Relaxed surfaces of PbMgSc4Rb6S12 (P-1)

Miller indices refer to the conventional cell with roughly a = 7.7 Å, b = 10.3 Å, c = 7.9 Å, alpha = 106.4°, beta = 90.0°, gamma = 79.2°. A slab's termination, or an adsorbate's site, needn't be the most stable one. Unless it was free, the lattice is the bulk crystal's, which may come from another functional.

A (03-2) slab (4 Mg, 4 Pb, 24 Rb, 48 S and 16 Sc atoms), relaxed in r2SCAN:
96
Lattice="7.7411 0 0 -3.856 26.4615 0 0 0 25.2295" pbc="T T F"
Rb 5.811 5.997 7.813
Rb 1.965 14.883 7.822
Rb 1.941 5.953 7.909
S 0.039 8.801 7.914
S 3.837 8.781 7.928
Rb -1.929 14.868 7.916
Rb -1.891 23.669 7.87
Rb 1.931 23.671 7.865
S 3.888 17.707 7.956
S -3.845 26.43 8.034
S 0.017 26.44 8.021
S 0.02 17.607 8.061
S 0.019 21.022 8.399
Sc 1.939 1.565 8.542
S 0.003 3.365 8.477
S 3.882 3.365 8.479
Pb 5.808 10.392 8.516
Sc -1.867 19.26 8.526
Sc 1.905 19.26 8.53
S 3.889 21.075 8.464
Sc 5.815 1.576 8.554
Mg 1.946 10.454 8.589
S 0.024 12.278 8.562
S 3.878 12.263 8.557
S 1.942 1.648 11.024
S 5.814 1.663 11.012
Rb 3.891 16.59 11.011
S -1.88 19.253 11.023
S 1.919 19.251 11.027
Sc 0.043 3.48 11.081
Sc 3.843 3.48 11.079
Rb 0.042 7.815 11.057
Rb 3.848 7.815 11.065
S 1.943 10.491 11.09
S 5.82 10.452 11.127
Rb 0.01 16.549 11.102
Rb 0.026 25.448 11.093
Rb 3.886 25.418 11.114
S 1.943 5.177 11.233
Sc 0.051 12.26 11.194
Sc 3.848 12.262 11.231
Mg 0.019 21.079 11.186
Pb 3.89 21.115 11.172
S 5.814 5.191 11.25
S -1.924 13.975 11.382
S 1.952 13.997 11.353
S -1.869 22.841 11.453
S 1.908 22.84 11.453
S 0.055 3.388 13.777
S 3.832 3.387 13.776
S 3.888 12.253 13.847
S 0.012 12.231 13.876
Mg 1.944 5.149 14.044
Sc -1.884 13.966 13.998
Sc 1.913 13.968 14.036
S 3.891 21.037 13.979
S 0.021 21.051 13.997
Rb 1.937 0.78 14.137
Rb 5.819 0.81 14.116
Pb 5.814 5.113 14.058
Rb 1.953 9.679 14.127
S 0.02 15.737 14.139
S 3.884 15.776 14.103
Sc 1.921 22.748 14.149
S 0.045 6.977 14.203
S 3.844 6.975 14.207
Rb 5.814 9.638 14.218
Rb -1.885 18.413 14.164
Rb 1.922 18.413 14.173
Sc -1.88 22.748 14.151
S 0.022 24.58 14.205
S 3.891 24.565 14.218
Mg 0.017 15.774 16.64
Sc 0.059 6.968 16.7
Sc 3.83 6.968 16.703
S -1.915 13.965 16.673
S 1.94 13.95 16.667
Pb 3.897 15.837 16.713
Sc 0.024 24.663 16.688
Sc 3.889 24.653 16.675
S 1.944 5.206 16.83
S 5.815 5.153 16.766
S -1.919 22.863 16.751
S 1.961 22.863 16.752
S 1.943 8.621 17.169
S -1.91 26.249 17.208
S 1.953 26.259 17.196
S 5.817 8.521 17.273
Rb 3.893 11.36 17.314
S -1.874 17.447 17.301
S 1.924 17.427 17.315
Rb 0.022 20.275 17.32
Rb 0.033 2.557 17.364
Rb 3.854 2.559 17.36
Rb -0.001 11.345 17.408
Rb 3.893 20.231 17.417

A (-211) slab (4 Mg, 4 Pb, 24 Rb, 48 S and 16 Sc atoms), relaxed in r2SCAN:
96
Lattice="14.5942 0 0 4.0087 14.1281 0 0 0 25.126" pbc="T T F"
Rb 9.725 12.992 7.714
S 11.991 0.126 7.849
Rb 3.507 8.259 7.774
Rb 8.736 1.302 7.906
S 15.132 2.643 7.925
Rb 11.809 3.678 7.854
S 3.604 4.887 7.944
Rb 14.98 6.016 7.858
Rb 6.628 10.618 7.89
S 6.633 7.244 7.98
S 9.872 9.692 7.959
S 12.957 12.023 7.962
S 11.859 6.931 8.44
S 6.595 13.98 8.404
Pb 14.543 0.118 8.476
S 5.649 2.146 8.526
S 8.706 4.491 8.505
Sc 6.151 4.843 8.514
Mg 9.148 7.209 8.497
S 14.963 9.243 8.501
Sc 12.307 9.582 8.507
S 3.447 11.51 8.502
Sc 15.399 11.743 8.533
Sc 3.11 2.495 8.55
S 14.515 0.038 11.046
Rb 11.357 0.969 11.004
S 3.066 2.466 10.992
S 6.14 4.783 11.005
Rb 3.01 5.744 11.005
S 9.205 7.091 11.006
Rb 6.094 8.096 11.039
S 12.376 9.589 10.993
Rb 9.164 10.449 11.013
S 15.448 11.819 10.99
Rb 12.261 12.851 11.027
Sc 5.671 2.181 11.128
Rb 14.501 3.375 11.054
Sc 8.74 4.457 11.087
Pb 11.858 6.832 11.103
Mg 6.571 13.916 11.143
Sc 15.001 9.233 11.185
Sc 3.517 11.523 11.151
S 8.25 1.944 11.344
S 11.343 4.178 11.316
S 14.508 6.665 11.29
S 2.968 8.988 11.342
S 6.044 11.322 11.341
S 9.155 13.747 11.313
S 5.651 2.283 13.81
S 8.744 4.517 13.782
S 11.847 6.842 13.813
S 14.958 9.267 13.785
S 3.44 11.601 13.784
S 6.494 13.924 13.836
Sc 6.002 11.356 13.94
Sc 8.253 2.004 14.039
Sc 11.323 4.28 13.998
Mg 14.431 6.673 13.983
Sc 2.891 9.066 13.975
Pb 9.145 13.757 14.023
Rb 13.984 0.717 14.121
S 10.853 1.678 14.121
Rb 2.493 3.086 14.071
S 13.927 3.995 14.134
Rb 5.636 5.492 14.122
S 2.479 6.423 14.08
Rb 8.741 7.738 14.099
S 5.554 8.77 14.136
Rb 11.838 10.14 14.113
S 8.626 11 14.133
Rb 14.908 12.493 14.087
S 11.797 13.498 14.12
Sc 10.843 1.618 16.612
S 8.288 1.97 16.621
Sc 13.883 3.966 16.576
S 11.345 4.314 16.6
Sc 5.603 8.846 16.593
S 2.961 9.079 16.624
Sc 8.695 11.007 16.619
S 6.039 11.346 16.625
Mg 11.854 13.38 16.629
Pb 2.45 6.343 16.65
S 14.407 6.609 16.722
S 9.144 13.658 16.686
S 14.369 13.345 17.146
S 13.389 1.574 17.182
S 1.862 3.817 17.201
Rb 8.257 5.159 17.22
S 8.045 8.566 17.164
Rb 14.374 9.971 17.236
S 11.13 10.897 17.166
Rb 2.014 0.445 17.268
Rb 5.184 2.783 17.272
S 5.003 6.335 17.277
Rb 11.277 7.597 17.412
Rb 17.495 12.33 17.352

A (02-1) slab (3 Mg, 3 Pb, 18 Rb, 36 S and 12 Sc atoms), relaxed in r2SCAN:
72
Lattice="7.7411 0 0 -1.9292 16.1876 0 0 0 30.1765" pbc="T T F"
Rb 1.936 4.402 6.358
S 0.023 6.13 8.045
S 3.858 6.145 8.023
Sc 5.812 7.498 8.949
Sc 1.94 7.52 8.97
Rb 5.81 11.88 9.134
S -0.007 9.261 9.305
S 3.888 9.262 9.308
Rb 1.937 11.831 9.266
S 0.037 14.514 9.732
S 3.834 14.488 9.748
Pb 5.804 15.958 10.617
Rb -0.013 4.211 10.742
Rb 3.903 4.216 10.683
Mg 1.945 15.999 10.706
S 1.952 1.602 10.961
S 5.802 1.579 10.972
S 5.81 6.98 11.348
S 1.944 6.969 11.379
Sc 0.038 8.756 11.857
Sc 3.846 8.756 11.857
S 1.942 10.384 12.37
S 5.813 10.407 12.361
Rb 0.04 12.97 12.711
Rb 3.846 12.97 12.721
S 1.938 15.606 13.17
S 5.821 15.567 13.186
Sc 5.772 1.147 13.598
Sc 1.979 1.153 13.559
S 0.003 2.817 14.019
S 3.878 2.843 14.002
Rb 5.817 5.493 14.124
Rb 1.936 5.45 14.161
S 0.034 8.142 14.447
S 3.853 8.142 14.449
Mg 1.944 9.842 15.088
Pb 5.814 9.842 15.088
S 0.034 11.543 15.727
S 3.854 11.543 15.73
Rb 1.951 14.235 16.016
Rb 5.812 14.192 16.052
S 1.939 0.654 16.175
S 5.814 0.68 16.157
Sc 3.838 2.344 16.617
Sc 0.045 2.351 16.579
S 1.95 4.079 17.006
S 5.808 4.118 16.99
Rb 0.042 6.715 17.455
Rb 3.847 6.714 17.466
S 1.946 9.301 17.807
S 5.815 9.278 17.816
Sc 0.042 10.929 18.32
Sc 3.849 10.929 18.319
S 1.943 12.716 18.797
S 5.819 12.705 18.829
S 0.015 1.918 19.204
S 3.864 1.895 19.216
Rb 3.901 15.473 19.435
Mg 1.942 3.686 19.471
Rb -0.015 15.469 19.494
Pb 5.825 3.726 19.559
S 0.054 5.197 20.429
S 3.851 5.17 20.445
Rb 1.95 7.854 20.91
S 0 10.423 20.869
S 3.894 10.424 20.872
Rb 5.819 7.805 21.042
Sc 1.948 12.164 21.207
Sc 5.816 12.187 21.228
S 3.865 13.554 22.132
S 0.03 13.539 22.154
Rb 1.952 15.283 23.819

A (221) slab (4 Mg, 4 Pb, 24 Rb, 48 S and 16 Sc atoms), relaxed in r2SCAN:
96
Lattice="11.6908 0 0 0.105 17.6491 0 0 0 25.1276" pbc="T T F"
Rb 11.682 0.977 7.721
Rb 7.78 0.969 7.789
Rb 3.946 9.614 7.848
Rb 3.885 0.98 7.886
S 9.726 3.66 7.949
Rb 7.854 9.627 7.888
Rb 11.682 9.633 7.87
S 1.914 12.457 7.929
S 5.957 12.553 7.862
S 1.876 3.665 7.96
S 5.908 3.654 7.973
S 9.763 12.536 7.963
S 1.952 7.058 8.44
S 1.981 15.921 8.408
Mg 3.932 5.186 8.491
Sc 11.651 5.202 8.498
Sc 7.77 5.268 8.505
S 9.758 7.049 8.502
S 5.923 7.105 8.505
Pb 3.926 14.112 8.492
S 5.982 15.971 8.51
S 9.832 15.964 8.528
Sc 11.672 14.137 8.562
Sc 7.938 14.196 8.551
Rb 1.969 2.633 11.014
Rb 5.845 2.639 11.036
Rb 9.697 2.59 11.011
S 11.61 5.243 10.996
S 3.965 5.328 11.011
S 7.793 5.317 10.996
Rb 5.936 11.503 11.007
Rb 9.799 11.478 11.025
S 3.987 14.149 11.05
S 11.714 14.13 10.99
S 7.868 14.154 11.002
Pb 1.983 7.115 11.086
Sc 5.911 7.131 11.058
Sc 9.725 7.1 11.131
Rb 1.984 11.476 11.053
Sc 9.808 15.947 11.18
Mg 2.054 15.973 11.163
Sc 5.924 16.026 11.187
S 11.667 0.005 11.321
S 4.016 8.939 11.31
S 7.85 8.879 11.32
S 11.68 8.864 11.286
S 3.923 0.046 11.357
S 7.779 0.01 11.359
S 2.002 7.112 13.807
S 5.891 7.107 13.768
S 9.746 7.07 13.77
S 9.758 15.827 13.818
S 2.095 15.901 13.841
S 5.924 15.887 13.807
Sc 7.85 8.739 13.94
Sc 3.966 8.819 13.948
Sc 3.944 0.017 13.996
Pb 11.686 0.002 14.041
Mg 11.72 8.792 13.965
S 5.876 1.8 14.132
S 9.704 1.789 14.117
S 2.06 1.874 14.132
Rb 3.972 4.527 14.117
Rb 7.824 4.478 14.092
Rb 11.7 4.484 14.114
S 2.06 10.635 14.137
S 5.906 10.611 14.126
S 9.788 10.617 14.078
Rb 0.1 13.29 14.074
Rb 3.975 13.288 14.102
Rb 7.838 13.263 14.121
Sc 7.863 17.635 14.07
S 7.747 0.012 16.622
S 3.911 0.067 16.626
Sc 5.899 1.849 16.623
Sc 2.018 1.915 16.629
Mg 9.737 1.93 16.637
S 3.942 8.801 16.6
S 7.792 8.795 16.618
Sc 2.102 10.628 16.566
Sc 5.836 10.569 16.577
Pb 9.849 10.653 16.636
S 0.026 0.058 16.687
S 0.103 8.845 16.72
S 0.102 3.452 17.168
S 3.943 3.456 17.178
S 7.762 3.463 17.154
Rb 9.784 6.137 17.241
S 4.011 12.23 17.165
S 0.169 12.308 17.199
Rb 5.92 15.139 17.24
Rb 5.889 6.148 17.338
S 7.818 12.212 17.266
Rb 2.092 15.132 17.257
Rb 9.828 15.152 17.28
Rb 1.987 6.139 17.406
